Relaxed surfaces of CoTa3Sc2Ba6O18 (P-6m2)

Miller indices refer to the conventional cell with roughly a = 5.8 Å, c = 28.7 Å. A slab's termination, or an adsorbate's site, needn't be the most stable one. Unless it was free, the lattice is the bulk crystal's, which may come from another functional.

A (0001) slab (24 Ba, 4 Co, 72 O, 8 Sc and 12 Ta atoms), relaxed in r2SCAN+rVV10 with the first 82 atoms held:
120
Lattice="5.7845 0 0 0 10.0191 0 0 0 44.2498" pbc="T T F"
Ta 0 3.34 12.539
Ta 2.892 8.349 12.539
Ba 0 0 13.675
Ba 2.892 5.01 13.675
O 1.391 2.537 13.779
O 4.394 2.537 13.779
O 0 4.946 13.779
O 1.501 7.546 13.779
O 4.283 7.546 13.779
O 2.892 9.955 13.779
Sc 2.892 1.67 14.857
Sc 0 6.679 14.857
Ba 0 3.34 16.051
Ba 2.892 8.349 16.051
O 1.415 0.817 16.231
O 4.37 0.817 16.231
O 2.892 3.376 16.231
O 1.478 5.826 16.231
O 4.307 5.826 16.231
O 0 8.386 16.231
Ta 0 0 17.3
Ta 2.892 5.01 17.3
Ba 2.892 1.67 18.398
Ba 0 6.679 18.398
O 0 1.61 18.548
O 1.498 4.205 18.548
O 4.286 4.205 18.548
O 2.892 6.619 18.548
O 1.394 9.214 18.548
O 4.39 9.214 18.548
Sc 0 3.34 19.618
Sc 2.892 8.349 19.618
Ba 0 0 20.952
O 2.892 0.016 20.981
O 1.46 2.497 20.981
O 4.325 2.497 20.981
O 0 5.025 20.981
Ba 2.892 5.01 20.952
O 1.432 7.506 20.981
O 4.352 7.506 20.981
Ta 2.892 1.67 21.936
Ta 0 6.679 21.936
O 1.588 0.917 23.366
O 4.196 0.917 23.366
O 2.892 3.176 23.366
Ba 0 3.34 23.366
O 1.304 5.926 23.366
O 4.48 5.926 23.366
O 0 8.185 23.366
Ba 2.892 8.349 23.366
Ta 2.892 1.67 24.796
Ta 0 6.679 24.796
O 2.892 0.016 25.75
O 1.46 2.497 25.75
O 4.325 2.497 25.75
O 0 5.025 25.75
O 1.432 7.506 25.75
O 4.352 7.506 25.75
Ba 0 0 25.779
Ba 2.892 5.01 25.779
Sc 0 3.34 27.113
Sc 2.892 8.349 27.113
O 0 1.61 28.183
O 1.498 4.205 28.183
O 4.286 4.205 28.183
O 2.892 6.619 28.183
O 1.394 9.214 28.183
O 4.39 9.214 28.183
Ba 2.892 1.67 28.333
Ba 0 6.679 28.333
Ta 0 0 29.431
Ta 2.892 5.01 29.431
O 1.415 0.817 30.5
O 4.37 0.817 30.5
O 2.892 3.376 30.5
O 1.478 5.826 30.5
O 4.307 5.826 30.5
O 0 8.386 30.5
Ba 0 3.34 30.68
Ba 2.892 8.349 30.68
Sc 2.892 1.67 31.874
Sc 0 6.679 31.874
Co 0 0.03 8.185
Ba 0 3.738 9.025
O 0 8.576 9.046
O 1.244 0.721 9.106
O 4.541 0.721 9.106
Ba 2.892 7.993 9.062
O 2.892 3.536 9.291
O 1.575 5.812 9.327
O 4.209 5.812 9.327
Co 2.892 5 10.242
Co 0 0 10.477
Ba 2.892 1.709 11.089
Ba 0 6.668 11.246
O 0 1.647 11.491
O 1.417 4.151 11.489
O 4.368 4.151 11.489
O 2.892 6.71 11.518
O 1.447 9.174 11.467
O 4.337 9.174 11.467
Ba 2.892 5.029 32.885
O 1.491 7.501 32.945
O 4.293 7.501 32.945
O 1.437 2.582 33.026
O 4.348 2.582 33.026
O 0 4.969 32.958
O 2.892 9.973 32.992
Ba 0 10.005 33.179
Ta 2.892 8.321 34.246
Ta 0 3.326 34.261
O 0 1.76 35.242
O 1.5 9.107 35.221
O 4.285 9.107 35.221
O 2.892 6.615 35.27
Ba 2.892 1.397 35.436
O 1.321 4.284 35.407
O 4.464 4.284 35.407
Ba 0 6.847 35.393
Co 2.892 4.928 35.825

A (0001) slab (12 Ba, 2 Co, 36 O, 4 Sc and 6 Ta atoms), relaxed in r2SCAN+rVV10 with the first 40 atoms held:
60
Lattice="5.7845 0 0 -2.8923 5.0095 0 0 0 43.4944" pbc="T T F"
Ta 0 3.34 12.539
Ba 0 0 13.675
O -1.391 2.537 13.779
O 1.391 2.537 13.779
O 0 4.946 13.779
Sc 2.892 1.67 14.857
Ba 0 3.34 16.051
O 1.415 0.817 16.231
O 4.37 0.817 16.231
O 2.892 3.376 16.231
Ta 0 0 17.3
Ba 2.892 1.67 18.398
O 0 1.61 18.548
O -1.498 4.205 18.548
O 1.498 4.205 18.548
Sc 0 3.34 19.618
Ba 0 0 20.952
O 2.892 0.016 20.981
O 1.46 2.497 20.981
O 4.325 2.497 20.981
Ta 2.892 1.67 21.936
O 1.588 0.917 23.366
O 4.196 0.917 23.366
O 2.892 3.176 23.366
Ba 0 3.34 23.366
Ta 2.892 1.67 24.796
O 2.892 0.016 25.75
O 1.46 2.497 25.75
O 4.325 2.497 25.75
Ba 0 0 25.779
Sc 0 3.34 27.113
O 0 1.61 28.183
O -1.498 4.205 28.183
O 1.498 4.205 28.183
Ba 2.892 1.67 28.333
Ta 0 0 29.431
O 1.415 0.817 30.5
O 4.37 0.817 30.5
O 2.892 3.376 30.5
Ba 0 3.34 30.68
Co 0 0 8.126
O 1.274 0.735 9.112
O 4.511 0.735 9.112
Ba 0 3.34 9.114
O 2.892 3.539 9.112
Co 0 0 10.425
Ba 2.892 1.67 11.11
O 0 1.693 11.456
O -1.426 4.163 11.456
O 1.426 4.163 11.456
Sc 2.892 1.67 31.876
O -1.412 2.525 32.954
O 1.412 2.525 32.954
O 0 4.97 32.954
Ba 0 0 33.173
Ta 0 3.34 34.298
O 0 1.713 35.247
O -1.409 4.153 35.247
O 1.409 4.153 35.247
Ba 2.892 1.67 35.454

A (10-13) slab (36 Ba, 6 Co, 108 O, 12 Sc and 18 Ta atoms), relaxed in r2SCAN+rVV10 with the first 60 atoms held:
180
Lattice="5.7845 0 0 2.8923 32.1753 0 0 0 28.7273" pbc="T T F"
O 5.785 19.189 12.34
O 4.348 24.496 12.329
O 7.221 24.496 12.329
Sc 5.785 1.465 12.433
Ba 2.892 19.491 12.512
Ba 2.892 26.825 12.61
O 5.785 26.887 12.715
O 2.892 16.345 12.811
Ba 5.785 16.467 12.803
O 5.785 13.443 13.054
O 4.307 29.467 13.081
O 7.262 29.467 13.081
Ba 2.892 13.586 13.17
Ba 5.785 31.781 13.339
O 2.892 10.57 13.533
O 2.892 31.886 13.463
Ba 5.785 10.73 13.55
Ta 5.785 25.041 13.556
O 1.46 2.276 13.815
O 4.325 2.276 13.815
Ba 2.892 7.692 13.834
O 5.785 7.674 13.806
Ba 5.785 4.778 14.183
O 2.892 4.702 14.328
Co 5.785 19.379 14.342
O 4.546 20.81 14.289
O 7.023 20.81 14.289
Ta 2.892 30.03 14.303
Ba 2.892 23.021 14.377
O 5.785 23.333 14.53
O 4.329 18.011 14.57
O 7.24 18.011 14.57
Ta 2.892 16.691 14.81
O 4.394 25.762 14.845
O 7.175 25.762 14.845
O 1.501 15.219 14.941
O 4.283 15.219 14.941
Ta 2.892 2.734 14.992
Sc 5.785 13.861 15.204
Ba 5.785 28.146 15.196
O 2.892 28.322 15.248
O 1.478 12.248 15.317
O 4.307 12.248 15.317
Ta 2.892 10.922 15.54
Co 5.785 21.573 15.501
O 4.286 30.758 15.598
O 7.283 30.758 15.598
O 1.498 9.442 15.668
O 4.286 9.442 15.668
Sc 5.785 8.092 15.933
O 2.892 1.117 16.008
Ba 5.785 1.084 16.009
O 1.46 6.493 16.042
O 4.325 6.493 16.042
Sc 2.892 26.311 16.115
O 5.785 19.808 16.185
O 1.588 3.647 16.325
O 4.196 3.647 16.325
Ta 2.892 5.263 16.327
Ba 2.892 19.696 16.398
O 4.378 26.552 8.042
O 7.191 26.552 8.042
Ba 5.785 28.717 8.015
Sc 2.892 3.955 8.219
O 2.892 21.33 8.17
Ba 5.785 21.866 8.312
O 2.892 28.929 8.26
O 5.785 18.709 8.407
Ba 2.892 18.854 8.417
O 2.892 15.718 8.674
O 4.372 31.922 8.73
O 7.197 31.922 8.73
Ba 5.785 15.995 8.766
Ba 5.785 1.68 8.945
O 2.892 2.268 8.893
Ta 2.892 27.167 8.961
O 1.438 4.848 9.139
O 4.347 4.848 9.139
O 5.785 12.959 9.102
Ba 2.892 13.182 9.101
O 2.892 9.978 9.397
Ba 5.785 10.294 9.447
Ba 2.892 7.374 9.809
Ta 2.892 0.113 9.856
O 5.785 7.266 9.853
O 4.141 23.073 9.949
O 7.428 23.073 9.949
Ba 5.785 25.463 9.94
Co 2.892 21.696 9.97
O 4.345 20.343 10.205
O 7.224 20.343 10.205
Ta 5.785 19.015 10.344
O 2.892 25.536 10.304
Ta 5.785 5.209 10.405
O 4.318 28.003 10.443
O 7.251 28.003 10.443
O 4.405 17.55 10.514
O 7.164 17.55 10.514
Ba 2.892 30.269 10.453
Sc 2.892 16.187 10.662
O 1.419 14.611 10.913
O 4.365 14.611 10.913
O 5.785 30.692 10.859
Ta 5.785 13.302 11.056
Co 2.892 23.882 11.094
O 1.516 1.125 11.155
O 4.269 1.125 11.155
O 1.383 11.814 11.233
O 4.401 11.814 11.233
O 5.785 3.607 11.386
Sc 2.892 10.465 11.358
Ba 2.892 3.36 11.585
Sc 5.785 28.617 11.624
O 1.308 6.055 11.749
O 4.477 6.055 11.749
O 1.434 8.889 11.676
O 4.351 8.889 11.676
Ta 5.785 7.672 11.868
O 2.892 22.12 11.868
Ba 5.785 22.041 12.004
O 2.892 16.801 16.817
Ba 5.785 17.16 16.821
O 4.331 22.161 16.793
O 7.238 22.161 16.793
Ba 5.785 24.608 16.936
Sc 5.785 31.288 16.873
O 5.785 14.026 17.244
Ba 2.892 14.158 17.256
O 2.892 24.509 17.25
O 2.892 11.115 17.547
O 4.367 26.977 17.51
O 7.202 26.977 17.51
Ba 5.785 11.173 17.632
Ba 2.892 29.423 17.82
O 5.785 29.487 17.85
O 5.785 8.276 17.972
Ta 2.892 22.719 18.007
Ba 2.892 8.355 18.054
Ba 5.785 5.34 18.26
O 2.892 5.413 18.266
O 4.31 32.099 18.342
O 7.259 32.099 18.342
Ba 5.785 20.787 18.576
Ba 2.892 2.3 18.697
O 5.785 2.723 18.695
O 4.235 18.445 18.728
O 7.334 18.445 18.728
Ta 5.785 27.715 18.783
Co 2.892 16.991 18.867
O 2.892 20.925 18.863
Ta 5.785 14.229 19.088
O 4.417 15.65 19.138
O 7.152 15.65 19.138
O 1.389 12.881 19.387
O 4.396 12.881 19.387
O 4.3 23.29 19.392
O 7.269 23.29 19.392
Sc 2.892 11.418 19.549
Ta 5.785 0.227 19.638
Ba 2.892 26.165 19.605
Co 2.892 19.25 19.708
Ta 5.785 8.516 19.835
O 1.389 9.922 19.766
O 4.395 9.922 19.766
O 5.785 25.84 19.757
O 4.403 28.321 19.92
O 7.166 28.321 19.92
O 1.394 7.175 20.115
O 4.391 7.175 20.115
Sc 2.892 5.693 20.308
Sc 5.785 24.03 20.288
Ta 5.785 2.979 20.522
Ba 5.785 30.492 20.514
O 1.43 4.266 20.567
O 4.355 4.266 20.567
Ba 5.785 17.392 20.582
O 2.892 17.663 20.636
O 2.892 30.869 20.566
O 1.261 1.429 20.676
O 4.524 1.429 20.676

A (10-10) slab (36 Ba, 6 Co, 108 O, 12 Sc and 18 Ta atoms), relaxed in r2SCAN+rVV10 with the first 80 atoms held:
180
Lattice="5.7845 0 0 0 28.4498 0 0 0 30.8286" pbc="T T F"
O 0 9.407 12.117
O 0 19.042 12.117
O 1.588 14.225 12.809
O 4.196 14.225 12.809
O 1.415 7.09 12.91
O 4.37 7.09 12.91
O 1.415 21.359 12.91
O 4.37 21.359 12.91
O 1.238 0 13.011
O 4.546 0 13.011
Co 0 1.241 13.726
Ba 0 4.534 13.726
Ta 0 8.159 13.726
Ba 0 11.811 13.726
O 2.892 11.841 13.711
Ba 0 16.638 13.726
O 2.892 16.609 13.711
Ta 0 20.291 13.726
Ba 0 23.915 13.726
Co 0 27.209 13.726
O 2.892 4.639 13.79
O 2.892 23.811 13.79
O 1.394 9.407 14.531
O 4.39 9.407 14.531
O 1.394 19.042 14.531
O 4.39 19.042 14.531
O 1.456 2.344 14.567
O 4.329 2.344 14.567
O 1.456 26.106 14.567
O 4.329 26.106 14.567
O 0 0 15.156
Ba 2.892 0 15.396
Ta 2.892 3.399 15.396
Ba 2.892 6.911 15.396
O 0 7.09 15.36
Sc 2.892 10.477 15.396
Ba 2.892 14.225 15.396
Sc 2.892 17.972 15.396
O 0 21.359 15.36
Ba 2.892 21.539 15.396
Ta 2.892 25.051 15.396
O 0 14.225 15.56
O 1.501 4.639 16.199
O 4.283 4.639 16.199
O 1.432 11.841 16.239
O 4.352 11.841 16.239
O 1.432 16.609 16.239
O 4.352 16.609 16.239
O 1.501 23.811 16.199
O 4.283 23.811 16.199
Ba 0 1.996 17.066
O 2.892 2.344 17.055
Sc 0 5.717 17.066
Ba 0 9.258 17.066
O 2.892 9.407 17.126
Ta 0 12.795 17.066
Ta 0 15.655 17.066
O 2.892 19.042 17.126
Ba 0 19.192 17.066
Sc 0 22.733 17.066
O 2.892 26.106 17.055
Ba 0 26.454 17.066
O 1.304 14.225 17.819
O 4.48 14.225 17.819
O 1.478 7.09 17.919
O 4.307 7.09 17.919
O 1.478 21.359 17.919
O 4.307 21.359 17.919
O 1.654 0 18.021
O 4.13 0 18.021
Co 2.892 1.241 18.736
Ba 2.892 4.534 18.736
Ta 2.892 8.159 18.736
O 0 11.841 18.72
Ba 2.892 11.811 18.736
O 0 16.609 18.72
Ba 2.892 16.638 18.736
Ta 2.892 20.291 18.736
Ba 2.892 23.915 18.736
Co 2.892 27.209 18.736
O 2.88 7.264 7.457
O 2.88 21.186 7.457
O 1.717 0 8.285
O 4.072 0 8.285
Ba 2.898 4.542 8.717
Ba 2.898 23.908 8.717
Ba 2.744 11.874 8.753
Ba 2.744 16.575 8.753
O 5.781 4.773 8.937
Ta 2.881 8.303 8.906
O 0.201 12.101 8.909
O 0.201 16.349 8.909
Ta 2.881 20.147 8.906
O 5.781 23.676 8.937
Co 2.894 1.195 8.972
Co 2.894 27.255 8.972
O 1.413 9.425 9.24
O 4.266 9.546 9.195
O 4.266 18.904 9.195
O 1.413 19.024 9.24
O 1.499 2.426 9.609
O 4.291 2.424 9.61
O 1.499 26.024 9.609
O 4.291 26.026 9.61
Sc 5.76 10.638 10.199
Sc 5.76 17.812 10.199
Ba 0.002 0 10.26
Ta 0.002 3.411 10.311
O 2.919 7.111 10.326
O 2.919 21.339 10.326
Ta 0.002 25.039 10.311
O 2.894 0 10.367
O 2.86 14.225 10.449
Ba 5.769 14.225 10.411
Ba 0.007 6.795 10.473
Ba 0.007 21.654 10.473
O 1.408 4.704 11.221
O 4.384 4.697 11.229
O 4.274 11.816 11.2
O 4.274 16.634 11.2
O 1.408 23.746 11.221
O 4.384 23.753 11.229
O 1.506 11.762 11.269
O 1.506 16.688 11.269
Ba 2.894 2.02 12.11
O 0.004 2.39 12.06
Sc 2.897 5.669 12.101
Ta 2.887 12.784 12.074
Ta 2.887 15.666 12.074
Sc 2.897 22.781 12.101
O 0.004 26.06 12.06
Ba 2.894 26.43 12.11
Ba 2.886 9.272 12.208
Ba 2.886 19.177 12.208
O 0 4.647 18.826
O 0 23.802 18.826
O 1.472 2.359 19.531
O 4.312 2.359 19.531
O 1.507 9.374 19.515
O 4.278 9.373 19.515
O 1.507 19.075 19.515
O 4.278 19.077 19.515
O 1.472 26.09 19.531
O 4.312 26.091 19.531
Ba 0 0 20.166
O 2.892 0 20.238
Ba 0 7.005 20.433
O 2.892 7.029 20.389
Ba 0 21.445 20.433
O 2.892 21.421 20.389
Ta 0 3.39 20.462
Ba 0.001 14.225 20.534
Ta 0 25.059 20.462
Sc 0 10.396 20.575
O 2.889 14.225 20.56
Sc 0 18.054 20.575
O 1.405 4.505 21.308
O 4.379 4.506 21.308
O 1.497 11.813 21.344
O 4.286 11.808 21.346
O 1.497 16.637 21.344
O 4.286 16.642 21.346
O 1.405 23.944 21.308
O 4.379 23.944 21.308
O 0 2.071 21.837
Ba 2.892 2.158 21.79
Ba 2.892 26.291 21.79
O 0 26.379 21.837
Sc 2.892 5.704 21.937
O 0.002 9.104 21.947
O 0.002 19.346 21.947
Sc 2.892 22.746 21.937
Ta 2.893 12.86 22.021
Ta 2.893 15.59 22.021
Ba 2.892 9.115 22.299
Ba 2.892 19.335 22.299
O 1.649 14.225 22.814
O 4.146 14.225 22.799
O 2.893 6.964 23.27
O 2.893 21.486 23.27

A (10-14) slab (36 Ba, 6 Co, 108 O, 12 Sc and 18 Ta atoms), relaxed in r2SCAN+rVV10 with the first 66 atoms held:
180
Lattice="5.7845 0 0 0 34.7983 0 0 0 28.0869" pbc="T T F"
Sc 0 2.751 11.886
O 1.394 7.228 11.939
O 4.39 7.228 11.939
Ta 2.892 11.422 11.866
O 1.437 33.346 11.996
O 4.348 33.346 11.996
Ba 2.892 0.822 12.57
O 0 0.871 12.682
Ba 0 9.657 12.665
O 2.892 9.69 12.669
Sc 2.892 7.604 13.262
O 1.588 12.158 13.305
O 4.196 12.158 13.305
Co 0 28.015 13.34
Ta 0 33.731 13.281
O 1.478 3.383 13.374
O 4.307 3.383 13.374
O 1.46 15.017 13.386
O 4.325 15.017 13.386
O 1.498 17.99 13.391
O 4.286 17.99 13.391
O 1.478 20.818 13.4
O 4.307 20.818 13.4
O 1.501 23.813 13.405
O 4.283 23.813 13.405
O 1.456 26.629 13.392
O 4.329 26.629 13.392
Ta 2.892 13.761 13.513
Sc 0 16.617 13.482
Ta 2.892 19.474 13.452
Sc 0 22.432 13.493
Ta 2.892 25.289 13.463
O 1.238 29.441 13.47
O 4.546 29.441 13.47
Ba 2.892 31.622 13.839
Ba 0 5.646 13.925
O 0 31.913 14.03
O 2.892 5.733 14.06
Ta 2.892 3.786 14.657
O 1.432 8.234 14.736
O 4.352 8.234 14.736
O 1.391 34.282 14.652
O 4.394 34.282 14.652
Co 0 30.043 14.769
O 0 28.206 15.223
Ba 0 1.804 15.304
O 2.892 1.972 15.377
Ba 2.892 10.668 15.42
Ba 0 13.603 15.444
O 2.892 13.588 15.415
O 2.892 19.407 15.403
O 2.892 25.196 15.427
Ba 2.892 28.067 15.42
O 0 16.495 15.513
Ba 2.892 16.652 15.55
Ba 0 19.533 15.536
O 0 22.315 15.531
Ba 2.892 22.437 15.539
O 0 10.574 15.554
Ba 0 25.474 15.636
O 1.498 4.343 16.034
O 4.286 4.343 16.034
Ta 0 8.537 15.962
Sc 2.892 34.664 15.981
O 1.456 30.461 16.091
O 4.329 30.461 16.091
O 3.515 2.546 7.931
O 0.666 11.823 8.148
O 1.077 1.275 8.344
Ba 5.656 3.632 8.49
Ba 2.732 13.409 8.536
Ta 2.666 1.61 9.263
O 4.376 6.121 9.35
O 4.453 15.201 9.315
O 1.393 17.985 9.349
O 1.441 6.091 9.366
Sc 0.052 10.592 9.377
O 1.319 15.214 9.352
O 4.361 17.99 9.352
Sc 2.877 19.505 9.389
O 1.381 20.968 9.365
O 4.388 20.968 9.368
O 1.389 23.739 9.377
O 4.383 23.739 9.376
Sc 2.887 25.245 9.418
O 1.375 26.705 9.383
O 4.402 26.701 9.382
O 1.438 29.434 9.432
O 4.327 29.428 9.434
Ta 5.756 16.618 9.478
Ta 5.777 22.368 9.494
Ta 5.778 28.062 9.54
Co 2.883 30.693 9.486
O 1.706 32.119 9.519
O 4.074 32.096 9.514
Ba 5.754 34.145 9.59
Ba 2.908 8.168 9.729
O 0.045 8.588 9.818
O 2.968 34.632 9.939
O 4.304 2.323 10.537
Ta 0.022 6.597 10.465
O 4.197 11.162 10.471
O 1.596 2.573 10.569
Co 2.9 32.831 10.714
O 1.341 11.109 10.818
Ba 2.934 4.719 11.201
Ba 5.765 13.7 11.212
Ba 2.875 16.546 11.168
Ba 5.777 19.486 11.306
Ba 2.887 22.369 11.319
Ba 5.783 30.89 11.313
O 2.885 31.007 11.272
O 5.769 4.838 11.367
O 5.763 16.554 11.363
O 2.886 19.44 11.423
O 5.78 22.345 11.367
O 2.891 25.239 11.442
Ba 5.782 25.229 11.358
O 5.781 28.036 11.406
O 2.885 13.451 11.463
Ba 2.888 28.185 11.467
Ba 2.892 6.63 16.572
Ba 0 32.898 16.618
O 0.001 6.851 16.842
O 2.903 32.714 16.824
O 1.406 0.359 17.402
O 4.371 0.366 17.399
Sc 5.784 4.617 17.394
Co 2.911 25.151 17.415
O 1.645 26.504 17.44
Ta 2.89 30.843 17.37
O 1.313 9.285 17.464
O 4.472 9.285 17.465
O 1.427 12.139 17.516
O 4.359 12.14 17.516
Ta 0.001 16.583 17.549
O 1.41 17.943 17.546
O 4.379 17.947 17.547
Ta 0.003 22.461 17.54
O 1.459 23.761 17.477
O 4.348 23.778 17.506
Ta 0 10.88 17.633
Sc 2.892 13.703 17.648
O 1.392 15.114 17.576
O 4.39 15.116 17.578
Sc 2.893 19.547 17.608
O 1.393 20.958 17.581
O 4.392 20.967 17.587
O 4.153 26.57 17.6
Ba 5.772 28.856 17.834
O 0.001 2.784 18.012
O 2.835 28.96 18.024
Ba 2.887 2.608 18.181
Co 2.643 27.227 18.755
O 4.317 31.225 18.811
O 1.504 31.323 18.803
Ta 5.777 0.966 18.894
O 1.406 5.486 18.98
O 4.378 5.487 18.979
O 2.804 25.339 19.309
Ba 0 7.855 19.365
Ba 2.893 10.678 19.43
Ba 2.887 22.626 19.43
Ba 0.017 25.481 19.428
Ba 2.886 34.006 19.374
O 0 10.708 19.54
O 0.001 16.512 19.53
Ba 2.893 16.745 19.513
Ba 0.004 19.617 19.489
O 0.021 22.39 19.512
O 5.758 33.724 19.51
O 2.892 13.461 19.626
Ba 0.001 13.81 19.56
O 2.891 19.342 19.618
O 1.266 27.617 19.816
Sc 0.007 31.867 19.806
O 4.313 1.312 19.949
Ta 2.892 6.003 19.908
O 1.459 1.293 19.954
O 2.891 7.827 20.155
